Relaxed point defects in SrMgAg (Pnma)

Each is one defect in a periodic cell, named by the atoms that it adds and removes. Nearby atoms may have rearranged, and its site needn't be the most stable one. Unless it was free, the lattice is the bulk crystal's, which may come from another functional.

One Sr vacancy (Ag16Mg16Sr15), relaxed in r2SCAN:
47
Lattice="-7.8332 0 9.0978 7.8332 -9.3751 0 15.6663 -18.7502 18.1956" pbc="T T T"
Ag 6.052 -8.203 1.164
Sr 3.632 -5.863 1.604
Sr 7.573 -10.457 3.061
Ag 2.136 -3.497 3.427
Mg 4.907 -8.203 4.006
Mg 2.846 -5.859 5.068
Ag 5.626 -10.6 5.683
Sr 0.254 -3.585 6.167
Sr 4.23 -8.203 7.457
Ag 1.779 -5.882 7.967
Mg 6.806 -10.508 8.449
Mg -1.058 -5.899 8.603
Mg 8.872 -12.94 9.647
Mg 1.057 -8.203 9.656
Ag 13.9 -17.578 10.203
Ag 6.073 -12.929 10.244
Sr 11.491 -15.241 10.714
Sr 3.658 -10.541 10.714
Sr 15.403 -19.912 11.966
Sr 7.573 -15.324 12.159
Ag 9.969 -12.91 12.524
Ag 2.215 -8.203 12.485
Mg 12.828 -17.578 13.102
Mg 4.972 -12.882 13.091
Mg 10.643 -15.261 14.212
Mg 2.81 -10.521 14.212
Ag 13.498 -19.904 14.753
Ag 5.626 -15.182 14.781
Sr 8.087 -12.822 15.265
Sr 11.961 -17.578 16.552
Sr 4.186 -12.878 16.577
Ag 9.601 -15.187 17.046
Ag 1.768 -10.595 17.046
Mg 6.806 -15.274 17.547
Mg 14.609 -19.882 17.701
Mg 8.842 -17.578 18.546
Mg 16.705 -22.216 18.745
Ag 13.906 -22.228 19.342
Sr 11.465 -19.919 19.8
Sr 15.403 -24.62 21.064
Ag 9.949 -17.578 21.603
Mg 12.806 -22.275 22.189
Mg 10.679 -19.923 23.263
Ag 13.498 -24.628 23.851
Sr 8.095 -17.578 24.358
Sr 12.019 -22.279 25.675
Ag 9.612 -19.899 26.162
